Relaxed structures: P-4m2 AlGaAs2(112) [zincblende (110)] on R3c BiFeO3(11-20)

1 cell of AlGaAs2(112) on 1 of BiFeO3(11-20), with [1-10] along [1-10-1]; the film is strained by −0.9% and −1.8% in the plane and +0.9% along its normal. The learned potential PET-MAD placed the film on the substrate, for up to three pairs of terminations. DFT then relaxed up to 6 Å on each side of the interface, with the rest of the substrate held and the rest of the film rigid, and the same atoms of each slab alone.

The strained slab of P-4m2 AlGaAs2(112) [zincblende (110)] alone (11 Al, 22 As and 11 Ga atoms), relaxed in r2SCAN+rVV10:
44
Lattice="5.5861 0 0 0.056 7.88 0 0 0 34.56" pbc="T T F"
As 1.831 0.204 6.932
As 1.835 4.149 6.935
Al 0.648 2.176 7.63
Ga 0.673 6.132 7.631
Ga 2.992 0.219 9.117
Al 3.008 4.152 9.097
As 4.433 2.184 9.226
As 4.454 6.115 9.229
As 1.652 0.205 11.198
Ga 0.252 2.191 11.244
As 1.691 4.159 11.196
Al 0.263 6.126 11.245
Al 2.999 0.222 13.242
As 4.441 2.173 13.236
Ga 3.048 4.16 13.239
As 4.466 6.138 13.245
As 1.631 0.22 15.264
Al 0.22 2.184 15.26
As 1.661 4.135 15.255
Ga 0.269 6.122 15.258
Ga 3.02 0.205 17.277
As 4.438 2.183 17.282
Al 3.026 4.147 17.279
As 4.468 6.098 17.273
As 1.633 0.181 19.292
Ga 0.241 2.168 19.296
As 1.659 4.146 19.301
Al 0.247 6.11 19.298
Al 2.998 0.193 21.316
As 4.44 2.144 21.311
Ga 3.048 4.131 21.314
As 4.466 6.109 21.32
As 1.651 0.2 23.348
Al 0.239 2.173 23.307
Ga 0.284 6.102 23.311
As 1.695 4.122 23.357
As 4.429 2.171 25.315
As 4.468 6.1 25.329
Ga 2.998 0.195 25.432
Al 3.019 4.148 25.453
Ga 0.655 2.164 26.909
Al 0.686 6.121 26.927
As 1.841 0.204 27.615
As 1.839 4.133 27.605

The interface (11 Al, 22 As, 14 Bi, 14 Fe, 11 Ga and 42 O atoms), relaxed in r2SCAN+rVV10:
114
Lattice="5.5861 0 0 0.056 7.88 0 0 0 56" pbc="T T F"
O 1.522 2.334 7.502
O 3.666 6.381 7.66
O 0.535 4.787 7.977
Bi 2.455 4.112 8.349
Fe 5.257 6.23 8.563
Bi 2.62 0.006 8.791
O 0.269 0.144 8.782
Fe 0.297 2.053 8.789
O 4.515 2.692 9.827
O 2.014 6.145 9.926
O 1.663 2.656 10.152
O 4.798 6.052 10.391
O 3.372 0.372 11.028
Fe 3.112 2.246 11.379
Bi 0.065 3.957 11.407
Fe 3.115 6.069 11.434
Bi 0.062 7.845 11.446
O 3.373 4.194 11.796
O 4.91 2.113 12.527
O 1.757 6.564 12.728
O 4.549 6.59 12.91
O 2.11 2.106 13.057
O 0.609 4.245 13.797
Bi 2.832 0.027 14.181
Fe 0.333 2.194 14.181
Bi 2.86 3.967 14.181
Fe 0.361 6.134 14.181
O 0.581 0.304 14.565
O 2.138 6.046 15.305
O 4.521 2.65 15.452
O 1.728 2.65 15.689
O 4.931 6.046 15.836
O 3.374 0.304 16.576
Bi 0.039 0.027 16.96
Fe 3.126 2.194 16.96
Bi 0.067 3.967 16.96
Fe 3.154 6.134 16.96
O 3.402 4.245 17.344
O 4.903 2.106 18.084
O 1.756 6.59 18.231
O 4.549 6.59 18.468
O 2.11 2.106 18.615
O 0.609 4.245 19.355
Bi 2.832 0.027 19.739
Fe 0.333 2.194 19.739
Bi 2.86 3.967 19.739
Fe 0.361 6.134 19.739
O 0.581 0.304 20.123
O 2.138 6.046 20.863
O 4.507 2.597 20.98
O 1.759 2.635 21.207
O 4.93 6.116 21.449
O 3.423 0.211 22.305
Bi 0.074 0.168 22.437
Bi 0.044 4.025 22.53
Fe 3.041 6.153 22.533
Fe 3.12 2.21 22.555
O 3.402 4.311 22.909
O 1.428 6.396 23.541
O 4.818 2.248 23.605
O 2.003 1.918 23.971
O 0.567 4.179 24.887
O 4.026 6.04 24.91
Fe 0.537 2.097 25.033
O 5.453 0.215 25.079
Fe 0.402 6.149 25.091
Bi 2.884 4.213 25.509
Bi 3.302 0.053 25.779
O 1.736 6.023 26.536
O 1.554 2.161 26.656
As 4.651 4.058 27.958
As 4.756 0.094 28.143
Al 0.572 2.138 28.089
Ga 0.612 5.945 28.133
Al 3.337 0.11 30.126
As 1.94 2.096 30.11
Ga 3.415 4.039 30.064
As 1.992 6.006 30.125
As 4.726 0.115 32.134
Ga 0.567 2.088 32.127
As 4.748 4.059 32.115
Al 0.595 6.014 32.131
Ga 3.336 0.109 34.143
As 1.944 2.096 34.14
Al 3.386 4.047 34.145
As 1.974 6.011 34.149
As 4.723 0.134 36.158
Al 0.579 2.084 36.164
As 4.753 4.049 36.167
Ga 0.585 6.027 36.162
Al 3.358 0.122 38.183
As 1.946 2.086 38.186
Ga 3.365 4.064 38.18
As 1.972 6.051 38.177
As 4.725 0.123 40.205
Ga 0.557 2.101 40.199
As 4.751 4.088 40.196
Al 0.607 6.039 40.201
Ga 3.337 0.138 42.218
As 1.944 2.125 42.214
Al 3.386 4.076 42.22
As 1.974 6.04 42.223
Al 0.559 2.096 44.21
Ga 0.571 6.047 44.215
As 4.689 0.147 44.261
As 4.734 4.069 44.251
As 1.955 2.098 46.219
As 1.973 6.048 46.232
Ga 3.387 4.074 46.335
Al 3.365 0.121 46.356
Ga 0.143 2.105 47.813
Al 0.169 6.028 47.83
As 4.546 0.136 48.509
As 4.544 4.065 48.519

The interface (11 Al, 22 As, 14 Bi, 14 Fe, 11 Ga and 42 O atoms), relaxed in r2SCAN+rVV10:
114
Lattice="5.5861 0 0 0.056 7.88 0 0 0 56" pbc="T T F"
O 1.236 6.651 7.576
O 1.953 2.045 7.932
Bi 2.511 0.028 8.576
O 0.556 4.12 8.579
Bi 2.807 3.88 8.83
Fe 0.474 5.918 9.068
Fe 0.45 2.299 9.192
O 0.591 0.458 9.503
O 2.131 5.901 10.076
O 4.46 2.699 10.172
O 1.821 2.822 10.499
O 4.902 6.094 10.513
O 3.373 0.312 11.337
Bi 0.006 0.077 11.719
Fe 3.163 2.195 11.699
Fe 3.128 6.19 11.66
Bi 5.613 4.102 11.799
O 3.432 4.306 12.117
O 4.884 2.174 12.821
O 1.757 6.551 12.983
O 4.549 6.59 13.183
O 2.11 2.106 13.33
O 0.609 4.245 14.07
Bi 2.832 0.027 14.454
Fe 0.333 2.194 14.454
Bi 2.86 3.967 14.454
Fe 0.361 6.134 14.454
O 0.581 0.304 14.838
O 2.138 6.046 15.578
O 4.521 2.65 15.725
O 1.728 2.65 15.962
O 4.931 6.046 16.109
O 3.374 0.304 16.849
Bi 0.039 0.027 17.233
Fe 3.126 2.194 17.233
Bi 0.067 3.967 17.233
Fe 3.154 6.134 17.233
O 3.402 4.245 17.617
O 4.903 2.106 18.358
O 1.756 6.59 18.504
O 4.549 6.59 18.741
O 2.11 2.106 18.888
O 0.609 4.245 19.628
Bi 2.832 0.027 20.012
Fe 0.333 2.194 20.012
Bi 2.86 3.967 20.012
Fe 0.361 6.134 20.012
O 0.581 0.304 20.396
O 2.138 6.046 21.136
O 4.533 2.598 21.287
O 1.759 2.622 21.501
O 4.93 6.056 21.674
O 3.4 0.318 22.365
Bi 0.009 0.167 22.733
Bi 5.6 4.022 22.717
Fe 3.113 2.244 22.836
Fe 3.171 6.14 22.769
O 3.422 4.259 23.116
O 4.899 2.04 23.955
O 1.782 6.709 24.029
O 4.554 6.722 24.345
O 2.105 1.913 24.418
O 0.271 4.258 25.007
Fe 0.563 2.337 25.417
Fe 0.473 6.067 25.363
Bi 2.882 0.016 25.571
Bi 3.157 4.215 26.11
O 0.688 0.43 26.192
O 1.99 6.033 26.538
O 1.498 3.114 26.98
Al 0.203 0.124 27.868
As 4.286 2.033 28.014
As 4.692 5.774 27.987
Ga 0.4 3.73 28.357
Al 3.182 5.933 29.944
As 1.694 7.869 29.905
Ga 3.081 1.935 30.101
As 1.805 3.959 30.245
As 4.489 5.933 32.03
Ga 0.396 7.844 32.017
As 4.519 1.935 32.064
Al 0.291 3.952 32.118
As 1.686 0.001 34.07
Al 3.128 1.952 34.076
As 1.716 3.916 34.079
Ga 3.135 5.894 34.074
As 4.495 1.953 36.098
Ga 0.328 3.931 36.092
As 4.521 5.918 36.089
Al 0.377 7.869 36.094
Ga 3.107 1.969 38.111
As 1.714 3.956 38.107
Al 3.156 5.906 38.113
As 1.744 7.871 38.116
Ga 0.3 0.006 40.129
As 4.493 1.993 40.126
Al 0.349 3.944 40.132
As 4.524 5.908 40.135
As 1.686 0.03 42.145
Ga 3.135 5.923 42.148
Al 3.128 1.981 42.15
As 1.716 3.945 42.154
Al 0.301 0.001 44.141
Ga 0.313 3.952 44.145
As 4.476 1.974 44.182
As 4.487 5.932 44.191
As 1.697 0.003 46.149
As 1.715 3.953 46.163
Ga 3.129 1.979 46.266
Al 3.163 5.906 46.287
Ga 5.471 0.01 47.743
Al 5.497 3.933 47.761
As 4.286 1.97 48.449
As 4.344 5.921 48.439
